Relaxed structures: I-42d ZnSnP2(101) on I41/amd ScPO4(100)

2 cells of ZnSnP2(101) on 2 of ScPO4(100), with [010] along [001]; the film is strained by +4.1% and +3.0% in the plane and −2.2% along its normal. The learned potential PET-MAD placed the film on the substrate, for up to three pairs of terminations. DFT then relaxed up to 6 Å on each side of the interface, with the rest of the substrate held and the rest of the film rigid, and the same atoms of each slab alone.

The interface (96 O, 64 P, 24 Sc, 20 Sn and 20 Zn atoms), relaxed in r2SCAN+rVV10:
224
Lattice="5.7973 0 0 0 13.1245 0 0 0 60.48" pbc="T T F"
O 5.401 0 7.817
O 4.744 3.28 7.815
O 5.401 6.562 7.817
O 4.744 9.842 7.815
P 4.351 -0.001 8.903
O 3.33 1.168 8.889
O 1.02 2.113 8.888
P 5.794 3.281 8.902
O 1.019 4.45 8.886
O 3.327 5.394 8.885
P 4.351 6.561 8.903
O 3.33 7.73 8.889
O 1.02 8.675 8.888
P 5.794 9.843 8.902
O 1.019 11.012 8.886
O 3.327 11.956 8.885
Sc 1.358 -0.001 9.06
Sc 2.99 3.281 9.062
Sc 1.358 6.562 9.06
Sc 2.99 9.844 9.062
O 4.89 3.282 10.185
O 5.255 6.56 10.185
O 4.89 9.844 10.185
O 5.255 13.123 10.185
O 2.434 3.282 11.088
O 1.911 6.561 11.088
O 2.434 9.844 11.088
O 1.911 13.123 11.088
P 2.894 0 12.274
Sc 5.777 0.001 12.262
O 3.864 1.189 12.273
O 0.482 2.093 12.273
P 1.454 3.281 12.275
Sc 4.371 3.283 12.261
O 0.483 4.469 12.275
O 3.865 5.374 12.275
P 2.894 6.562 12.274
Sc 5.777 6.564 12.262
O 3.864 7.751 12.273
O 0.482 8.655 12.273
P 1.454 9.843 12.275
Sc 4.371 9.845 12.261
O 0.483 11.031 12.275
O 3.865 11.936 12.275
O 1.927 0 13.46
O 2.421 3.281 13.46
O 1.927 6.562 13.46
O 2.421 9.843 13.46
O 5.32 0 14.369
O 4.825 3.281 14.369
O 5.32 6.562 14.369
O 4.825 9.843 14.369
Sc 1.449 0 15.555
P 4.348 0 15.555
O 3.376 1.186 15.555
O 0.972 2.095 15.555
P 0 3.281 15.555
Sc 2.899 3.281 15.555
O 0.972 4.467 15.555
O 3.376 5.376 15.555
Sc 1.449 6.562 15.555
P 4.348 6.562 15.555
O 3.376 7.748 15.555
O 0.972 8.657 15.555
P 0 9.843 15.555
Sc 2.899 9.843 15.555
O 0.972 11.029 15.555
O 3.376 11.938 15.555
O 5.32 0 16.742
O 4.825 3.281 16.742
O 5.32 6.562 16.742
O 4.825 9.843 16.742
O 1.927 0 17.65
O 2.421 3.281 17.65
O 1.927 6.562 17.65
O 2.421 9.843 17.65
Sc 0 0 18.837
P 2.899 0 18.837
O 3.871 1.186 18.837
O 0.477 2.095 18.837
P 1.449 3.281 18.837
Sc 4.348 3.281 18.837
O 0.477 4.467 18.837
O 3.871 5.376 18.837
Sc 0 6.562 18.837
P 2.899 6.562 18.837
O 3.871 7.748 18.837
O 0.477 8.657 18.837
P 1.449 9.843 18.837
Sc 4.348 9.843 18.837
O 0.477 11.029 18.837
O 3.871 11.938 18.837
O 1.927 0 20.023
O 2.421 3.281 20.023
O 1.927 6.562 20.023
O 2.421 9.843 20.023
O 5.32 0 20.932
O 4.825 3.281 20.932
O 5.32 6.562 20.932
O 4.825 9.843 20.932
O 3.373 1.19 22.12
O 0.973 2.104 22.136
P 0.002 3.292 22.117
Sc 2.887 3.281 22.13
O 0.98 4.478 22.112
O 3.384 5.376 22.13
Sc 1.478 6.563 22.132
P 4.364 6.562 22.13
O 3.389 7.751 22.14
O 0.973 8.645 22.113
P 0.002 9.835 22.113
Sc 2.883 9.849 22.123
O 0.973 11.022 22.107
O 3.371 11.934 22.108
Sc 1.433 13.12 22.102
P 4.345 13.123 22.121
O 4.818 3.317 23.304
O 5.353 6.554 23.316
O 4.823 9.833 23.306
O 5.332 13.108 23.294
O 1.893 13.074 24.15
O 2.395 3.349 24.247
O 1.994 6.555 24.246
O 2.352 9.832 24.201
O 3.861 1.201 25.199
P 2.903 0.007 25.303
Sc 4.322 3.277 25.342
Sc 4.296 9.825 25.329
O 3.898 11.951 25.345
Sc 0.017 0.011 25.426
O 0.458 2.106 25.417
Sc 0.106 6.551 25.383
P 1.473 3.266 25.494
O 3.934 5.371 25.507
P 2.921 6.547 25.506
O 3.95 7.711 25.507
O 0.46 8.664 25.527
P 1.473 9.84 25.493
O 0.445 11.005 25.548
O 0.465 4.441 25.559
O 1.958 0.031 26.511
O 2.497 3.185 26.628
O 1.903 6.551 26.628
O 2.556 9.84 26.559
P 4.755 0.707 27.975
Zn 2.95 12.479 28.213
Zn 3.363 2.55 28.696
P 4.617 4.58 28.913
P 1.488 11.045 29.163
Sn 0.24 13.08 29.953
Sn 3.378 6.413 30.1
P 4.646 8.536 30.159
P 1.789 1.951 30.378
Sn 0.215 3.861 30.917
Sn 3.077 10.419 31.002
P 1.541 5.908 31.705
P 4.471 12.445 31.823
Zn 0.115 7.85 32.153
Zn 3.103 1.26 32.254
P 4.429 3.206 32.81
P 1.48 9.733 32.846
Zn 3.085 5.129 33.45
Zn 0.191 11.681 33.468
P 1.594 0.472 33.947
P 4.493 7.034 33.947
Sn 0.183 2.488 34.68
Sn 3.081 9.051 34.68
P 1.71 4.458 35.288
P 4.608 11.02 35.288
Sn 0.183 6.425 35.901
Sn 3.081 12.988 35.901
P 4.492 1.883 36.63
P 1.593 8.445 36.63
Zn 3.079 3.8 37.138
Zn 0.18 10.363 37.138
P 4.387 5.765 37.753
P 1.488 12.328 37.753
Zn 0.179 1.168 38.367
Zn 3.078 7.73 38.367
P 1.594 3.088 38.874
P 4.493 9.65 38.874
Sn 0.183 5.104 39.606
Sn 3.081 11.667 39.606
P 4.608 0.512 40.215
P 1.71 7.074 40.215
Sn 3.081 2.479 40.828
Sn 0.183 9.041 40.828
P 4.492 4.499 41.557
P 1.593 11.061 41.557
Zn 3.079 6.416 42.065
Zn 0.18 12.979 42.065
P 1.488 1.819 42.679
P 4.387 8.381 42.679
Zn 0.179 3.784 43.293
Zn 3.078 10.346 43.293
P 1.594 5.704 43.8
P 4.493 12.266 43.8
Sn 3.081 1.158 44.533
Sn 0.183 7.721 44.533
P 4.608 3.128 45.142
P 1.71 9.69 45.142
Sn 3.081 5.095 45.755
Sn 0.183 11.658 45.755
P 1.593 0.552 46.484
P 4.492 7.115 46.484
Zn 0.18 2.47 46.992
Zn 3.079 9.033 46.992
P 1.512 4.402 47.604
P 4.387 10.957 47.606
Zn 0.204 6.378 48.193
Zn 3.012 12.825 48.256
P 4.431 1.656 48.676
P 1.607 8.288 48.698
Sn 3.116 3.707 49.46
Sn 0.159 10.282 49.492
P 4.625 5.653 50.023
Sn 0.495 1.172 50.241
P 1.741 12.172 50.245
Sn 3.071 7.599 50.67
P 4.445 9.612 51.449
P 1.706 2.988 51.451
Zn 0.602 5.084 51.456
Zn 0.209 8.171 52.19
P 1.811 6.708 52.651

The strained slab of I-42d ZnSnP2(101) alone (40 P, 20 Sn and 20 Zn atoms), relaxed in r2SCAN+rVV10:
80
Lattice="5.7973 0 0 0 13.1245 0 0 0 38.4" pbc="T T F"
P 4.677 0.877 6.753
Zn 3.092 12.518 7.212
Zn 3.476 2.475 7.985
P 4.569 4.572 7.981
P 1.525 11.09 7.959
Sn 0.142 13.105 8.733
Sn 3.386 6.393 9.216
P 4.596 8.538 9.172
P 1.691 1.922 9.396
Sn 3.017 10.435 9.931
Sn 0.181 3.865 9.962
P 1.489 5.921 10.746
P 4.468 12.43 10.712
Zn 3.064 1.208 11.225
Zn 0.074 7.879 11.156
P 4.37 3.182 11.815
P 1.446 9.755 11.812
Zn 0.136 11.689 12.423
Zn 3.05 5.117 12.45
P 1.557 0.464 12.929
P 4.456 7.027 12.929
Sn 0.146 2.481 13.662
Sn 3.044 9.043 13.662
P 1.673 4.451 14.271
P 4.571 11.013 14.271
Sn 0.146 6.418 14.884
Sn 3.044 12.98 14.884
P 4.455 1.875 15.612
P 1.556 8.438 15.612
Zn 3.042 3.793 16.12
Zn 0.143 10.355 16.12
P 4.35 5.758 16.735
P 1.452 12.32 16.735
Zn 0.142 1.161 17.349
Zn 3.041 7.723 17.349
P 1.557 3.081 17.856
P 4.456 9.643 17.856
Sn 0.146 5.097 18.589
Sn 3.044 11.66 18.589
P 4.571 0.505 19.197
P 1.673 7.067 19.197
Sn 3.044 2.472 19.811
Sn 0.146 9.034 19.811
P 4.455 4.492 20.539
P 1.556 11.054 20.539
Zn 3.042 6.409 21.047
Zn 0.143 12.972 21.047
P 1.452 1.812 21.662
P 4.35 8.374 21.662
Zn 0.142 3.777 22.276
Zn 3.041 10.339 22.276
P 1.557 5.697 22.783
P 4.456 12.259 22.783
Sn 3.044 1.151 23.515
Sn 0.146 7.713 23.515
P 4.571 3.121 24.124
P 1.673 9.683 24.124
Sn 3.044 5.088 24.737
Sn 0.146 11.65 24.737
P 1.556 0.545 25.466
P 4.455 7.107 25.466
Zn 0.143 2.463 25.974
Zn 3.042 9.025 25.974
P 1.474 4.395 26.586
P 4.35 10.95 26.588
Zn 0.167 6.371 27.175
Zn 2.975 12.818 27.238
P 4.394 1.649 27.659
P 1.571 8.281 27.68
Sn 3.079 3.7 28.443
Sn 0.122 10.274 28.474
P 4.588 5.646 29.005
Sn 0.458 1.165 29.223
P 1.704 12.165 29.227
Sn 3.034 7.591 29.652
P 1.669 2.981 30.433
Zn 0.565 5.077 30.439
P 4.408 9.605 30.431
Zn 0.172 8.164 31.172
P 1.774 6.701 31.634

The interface (96 O, 64 P, 24 Sc, 20 Sn and 20 Zn atoms), relaxed in r2SCAN+rVV10:
224
Lattice="5.7973 0 0 0 13.1245 0 0 0 57.6" pbc="T T F"
O 5.401 0 6.563
O 4.744 3.28 6.562
O 5.401 6.562 6.563
O 4.744 9.842 6.562
P 4.351 -0.001 7.649
O 3.33 1.168 7.636
O 1.02 2.113 7.634
P 5.794 3.281 7.648
O 1.019 4.45 7.632
O 3.327 5.394 7.631
P 4.351 6.561 7.649
O 3.33 7.73 7.636
O 1.02 8.675 7.634
P 5.794 9.843 7.648
O 1.019 11.012 7.632
O 3.327 11.956 7.631
Sc 1.358 -0.001 7.806
Sc 2.99 3.281 7.809
Sc 1.358 6.562 7.806
Sc 2.99 9.844 7.809
O 4.89 3.282 8.931
O 5.255 6.56 8.931
O 4.89 9.844 8.931
O 5.255 13.123 8.931
O 2.434 3.282 9.835
O 1.911 6.561 9.834
O 2.434 9.844 9.835
O 1.911 13.123 9.834
P 2.894 0 11.02
Sc 5.777 0.001 11.008
O 3.864 1.189 11.019
O 0.482 2.093 11.019
P 1.454 3.281 11.021
Sc 4.371 3.283 11.008
O 0.483 4.469 11.021
O 3.865 5.374 11.021
P 2.894 6.562 11.02
Sc 5.777 6.564 11.008
O 3.864 7.751 11.019
O 0.482 8.655 11.019
P 1.454 9.843 11.021
Sc 4.371 9.845 11.008
O 0.483 11.031 11.021
O 3.865 11.936 11.021
O 1.927 0 12.207
O 2.421 3.281 12.207
O 1.927 6.562 12.207
O 2.421 9.843 12.207
O 5.32 0 13.116
O 4.825 3.281 13.116
O 5.32 6.562 13.116
O 4.825 9.843 13.116
Sc 1.449 0 14.302
P 4.348 0 14.302
O 3.376 1.186 14.302
O 0.972 2.095 14.302
P 0 3.281 14.302
Sc 2.899 3.281 14.302
O 0.972 4.467 14.302
O 3.376 5.376 14.302
Sc 1.449 6.562 14.302
P 4.348 6.562 14.302
O 3.376 7.748 14.302
O 0.972 8.657 14.302
P 0 9.843 14.302
Sc 2.899 9.843 14.302
O 0.972 11.029 14.302
O 3.376 11.938 14.302
O 5.32 0 15.488
O 4.825 3.281 15.488
O 5.32 6.562 15.488
O 4.825 9.843 15.488
O 1.927 0 16.397
O 2.421 3.281 16.397
O 1.927 6.562 16.397
O 2.421 9.843 16.397
Sc 0 0 17.583
P 2.899 0 17.583
O 3.871 1.186 17.583
O 0.477 2.095 17.583
P 1.449 3.281 17.583
Sc 4.348 3.281 17.583
O 0.477 4.467 17.583
O 3.871 5.376 17.583
Sc 0 6.562 17.583
P 2.899 6.562 17.583
O 3.871 7.748 17.583
O 0.477 8.657 17.583
P 1.449 9.843 17.583
Sc 4.348 9.843 17.583
O 0.477 11.029 17.583
O 3.871 11.938 17.583
O 1.927 0 18.769
O 2.421 3.281 18.769
O 1.927 6.562 18.769
O 2.421 9.843 18.769
O 5.32 0 19.678
O 4.825 3.281 19.678
O 5.32 6.562 19.678
O 4.825 9.843 19.678
Sc 1.45 0.006 20.88
O 3.375 1.181 20.87
O 0.972 2.094 20.863
P 0.003 3.284 20.861
Sc 2.892 3.273 20.87
O 0.976 4.471 20.859
O 3.381 5.378 20.871
Sc 1.467 6.553 20.876
P 4.356 6.566 20.872
O 3.384 7.759 20.87
O 0.972 8.654 20.875
P 0.001 9.841 20.86
Sc 2.88 9.848 20.857
O 0.975 11.024 20.869
O 3.376 11.926 20.864
P 4.353 13.118 20.873
O 4.817 3.286 22.043
O 4.811 9.846 22.05
O 5.341 6.569 22.056
O 5.335 13.106 22.052
O 2.394 3.271 22.938
O 1.984 6.576 22.95
O 1.933 13.099 22.944
O 2.363 9.845 23.006
O 3.906 1.181 24.08
Sc 4.299 3.291 24.078
O 0.478 4.466 24.135
Sc 0.087 6.525 24.13
Sc 4.3 9.854 24.054
Sc 0.054 0.032 24.189
P 2.903 0.009 24.157
O 0.449 2.135 24.25
P 1.483 3.291 24.207
O 3.926 5.418 24.228
P 2.904 6.588 24.21
O 3.908 7.77 24.205
O 0.41 8.667 24.233
P 1.415 9.833 24.225
O 3.884 11.93 24.169
O 0.42 11.008 24.285
O 1.937 0.044 25.323
O 2.525 3.292 25.31
O 1.878 6.602 25.324
O 2.42 9.81 25.39
P 5.097 0.316 26.869
Zn 2.033 10.082 27.333
P 5.734 4.678 27.378
Zn 4.566 2.643 27.58
P 3.535 12.018 27.736
Sn 4.252 6.865 27.82
Sn 1.447 0.342 28.413
P 0.441 9.011 28.69
P 2.858 2.329 29.043
Sn 1.434 4.393 29.395
Sn 4.772 10.881 29.666
P 3.029 6.29 30.087
P 0.209 12.892 30.495
Zn 1.638 8.162 30.642
Zn 4.495 1.689 30.783
P 2.997 10.104 31.303
P 0.002 3.628 31.358
Zn 4.456 5.562 31.9
Zn 1.759 12.044 32.046
P 3.057 0.876 32.46
P 0.158 7.439 32.46
Sn 1.645 2.893 33.193
Sn 4.543 9.455 33.193
P 3.172 4.863 33.801
P 0.273 11.425 33.801
Sn 4.544 0.268 34.414
Sn 1.645 6.83 34.414
P 0.157 2.287 35.143
P 3.055 8.85 35.143
Zn 4.541 4.205 35.651
Zn 1.643 10.767 35.651
P 0.052 6.17 36.265
P 2.951 12.732 36.265
Zn 1.641 1.573 36.88
Zn 4.54 8.135 36.88
P 3.057 3.492 37.387
P 0.158 10.055 37.387
Sn 1.645 5.509 38.119
Sn 4.543 12.072 38.119
P 0.273 0.917 38.728
P 3.172 7.479 38.728
Sn 4.544 2.884 39.341
Sn 1.645 9.446 39.341
P 0.157 4.903 40.07
P 3.055 11.466 40.07
Zn 1.643 0.259 40.578
Zn 4.541 6.821 40.578
P 2.951 2.224 41.192
P 0.052 8.786 41.192
Zn 1.641 4.189 41.806
Zn 4.54 10.751 41.806
P 3.057 6.109 42.313
P 0.158 12.671 42.313
Sn 4.543 1.563 43.046
Sn 1.645 8.125 43.046
P 0.273 3.533 43.655
P 3.172 10.095 43.655
Sn 4.544 5.5 44.268
Sn 1.645 12.062 44.268
P 3.055 0.957 44.997
P 0.157 7.52 44.997
Zn 1.643 2.875 45.504
Zn 4.541 9.437 45.504
P 2.964 4.798 46.093
P 0.058 11.364 46.112
Zn 4.574 0.235 46.72
Zn 1.655 6.745 46.708
P 0.209 2.079 47.245
P 3.099 8.63 47.197
Sn 4.523 4.025 47.979
Sn 1.646 10.588 47.956
P 0.257 6.015 48.501
P 3.037 12.707 48.498
Sn 4.528 7.932 49.236
Sn 1.45 1.548 49.492
Zn 4.578 11.447 49.536
Zn 2.07 5.533 49.936
P 3.161 3.448 49.99
P 0.306 9.863 50.006
P 2.945 7.366 51.009

The strained slab of I-42d ZnSnP2(101) alone (40 P, 20 Sn and 20 Zn atoms), relaxed in r2SCAN+rVV10:
80
Lattice="5.7973 0 0 0 13.1245 0 0 0 38.4" pbc="T T F"
P 5.066 0.259 7.041
P 0.056 4.606 7.723
Zn 4.664 2.559 7.877
Zn 1.957 10.23 8.039
Sn 4.238 6.702 8.104
P 3.453 12.074 8.055
Sn 1.327 0.416 8.746
P 0.339 8.962 9.083
P 2.882 2.333 9.33
Sn 1.437 4.365 9.796
Sn 4.697 10.876 10.008
P 3.034 6.26 10.441
P 0.146 12.88 10.834
Zn 1.611 8.116 11.008
Zn 4.43 1.674 11.12
P 5.767 3.59 11.721
P 2.942 10.087 11.662
Zn 4.423 5.532 12.261
Zn 1.7 12.029 12.394
P 3.014 0.85 12.816
P 0.115 7.412 12.816
Sn 1.602 2.867 13.549
Sn 4.5 9.429 13.549
P 3.129 4.837 14.157
P 0.23 11.399 14.157
Sn 4.5 0.242 14.77
Sn 1.602 6.804 14.77
P 0.114 2.261 15.499
P 3.012 8.823 15.499
Zn 4.498 4.179 16.007
Zn 1.6 10.741 16.007
P 0.009 6.144 16.622
P 2.908 12.706 16.622
Zn 1.598 1.546 17.236
Zn 4.497 8.109 17.236
P 3.014 3.466 17.743
P 0.115 10.028 17.743
Sn 1.602 5.483 18.475
Sn 4.5 12.045 18.475
P 0.23 0.89 19.084
P 3.129 7.453 19.084
Sn 4.5 2.858 19.697
Sn 1.602 9.42 19.697
P 0.114 4.877 20.426
P 3.012 11.439 20.426
Zn 1.6 0.233 20.934
Zn 4.498 6.795 20.934
P 2.908 2.198 21.548
P 0.009 8.76 21.548
Zn 1.598 4.162 22.162
Zn 4.497 10.725 22.162
P 3.014 6.082 22.669
P 0.115 12.645 22.669
Sn 4.5 1.537 23.402
Sn 1.602 8.099 23.402
P 0.23 3.506 24.011
P 3.129 10.069 24.011
Sn 4.5 5.474 24.624
Sn 1.602 12.036 24.624
P 3.012 0.931 25.353
P 0.114 7.493 25.353
Zn 1.6 2.849 25.861
Zn 4.498 9.411 25.861
P 2.921 4.772 26.45
P 0.015 11.338 26.468
Zn 4.531 0.208 27.076
Zn 1.612 6.719 27.064
P 0.166 2.053 27.601
P 3.055 8.604 27.553
Sn 4.48 3.999 28.335
Sn 1.603 10.561 28.312
P 0.214 5.989 28.857
P 2.994 12.681 28.854
Sn 4.485 7.906 29.592
Sn 1.407 1.522 29.848
Zn 4.535 11.421 29.892
P 3.118 3.422 30.346
Zn 2.026 5.507 30.292
P 0.263 9.837 30.362
P 2.902 7.34 31.365
